Relaxed point defects in IrSi64 (R-3m)

Each is one defect in a periodic cell, named by the atoms that it adds and removes. Nearby atoms may have rearranged, and its site needn't be the most stable one. Unless it was free, the lattice is the bulk crystal's, which may come from another functional.

One interstitial S atom (IrSSi64), relaxed in r2SCAN with the lattice free:
66
Lattice="-7.8471 4.5223 6.388 -7.7305 -4.4552 -6.2929 -0.0001 -8.9232 6.3022" pbc="T T T"
Ir -7.718 -4.452 -5.987
Si -7.216 -4.725 -3.744
Si -5.393 -3.311 -3.66
Si -7.649 -6.979 -3.58
Si -10.112 -3.111 -3.457
S -8.296 -3.614 -2.243
Si -7.705 -11.063 -0.392
Si -5.807 -7.827 -0.372
Si -3.85 -4.454 -0.379
Si -1.996 -1.184 -0.393
Si -13.549 -1.118 -0.381
Si -5.835 -1.137 -0.36
Si -9.696 -7.812 -0.347
Si -11.707 -4.424 -0.294
Si -9.757 -1.055 -0.303
Si -7.881 -4.395 -0.159
Si -5.832 -5.561 0.32
Si -3.898 -2.235 0.446
Si -7.752 -8.901 0.455
Si -9.785 -5.59 0.454
Si -11.673 -2.192 0.501
Si -7.801 -2.147 0.509
Si -5.847 -5.565 2.728
Si -1.924 -5.58 2.745
Si -7.775 -8.959 2.815
Si -3.88 -8.948 2.755
Si -11.717 -8.826 2.767
Si -13.617 -5.565 2.81
Si -9.697 -5.559 2.802
Si -7.778 -2.192 2.844
Si -3.89 -2.228 2.807
Si -9.674 1.179 2.804
Si -5.883 1.15 2.753
Si -11.648 -2.214 2.865
Si -3.883 -6.693 3.495
Si -11.66 -6.621 3.527
Si -5.808 -10.089 3.571
Si -9.825 -9.867 3.633
Si -7.761 -6.701 3.573
Si -1.947 -3.354 3.588
Si -9.707 -3.333 3.623
Si -5.84 -3.344 3.581
Si -7.779 0.042 3.551
Si -4.055 -0.015 3.645
Si -13.554 -3.392 3.666
Si -11.504 0.015 3.661
Si -7.774 -6.662 5.947
Si -3.92 -6.679 5.873
Si -11.605 -6.591 5.86
Si -7.825 -0.029 5.885
Si -9.746 -3.314 5.995
Si -5.866 -3.34 5.952
Si -5.841 -7.808 6.69
Si -13.446 -7.685 6.696
Si -9.724 -7.74 6.74
Si -3.922 -4.455 6.701
Si -5.899 -1.108 6.742
Si -7.833 2.104 6.749
Si -2.043 -7.754 6.793
Si -11.696 -4.405 6.775
Si -7.805 -4.436 6.777
Si -9.767 -1.076 6.766
Si -7.835 -4.419 9.16
Si -5.869 -5.55 9.869
Si -9.787 -5.534 9.939
Si -7.834 -2.167 9.932
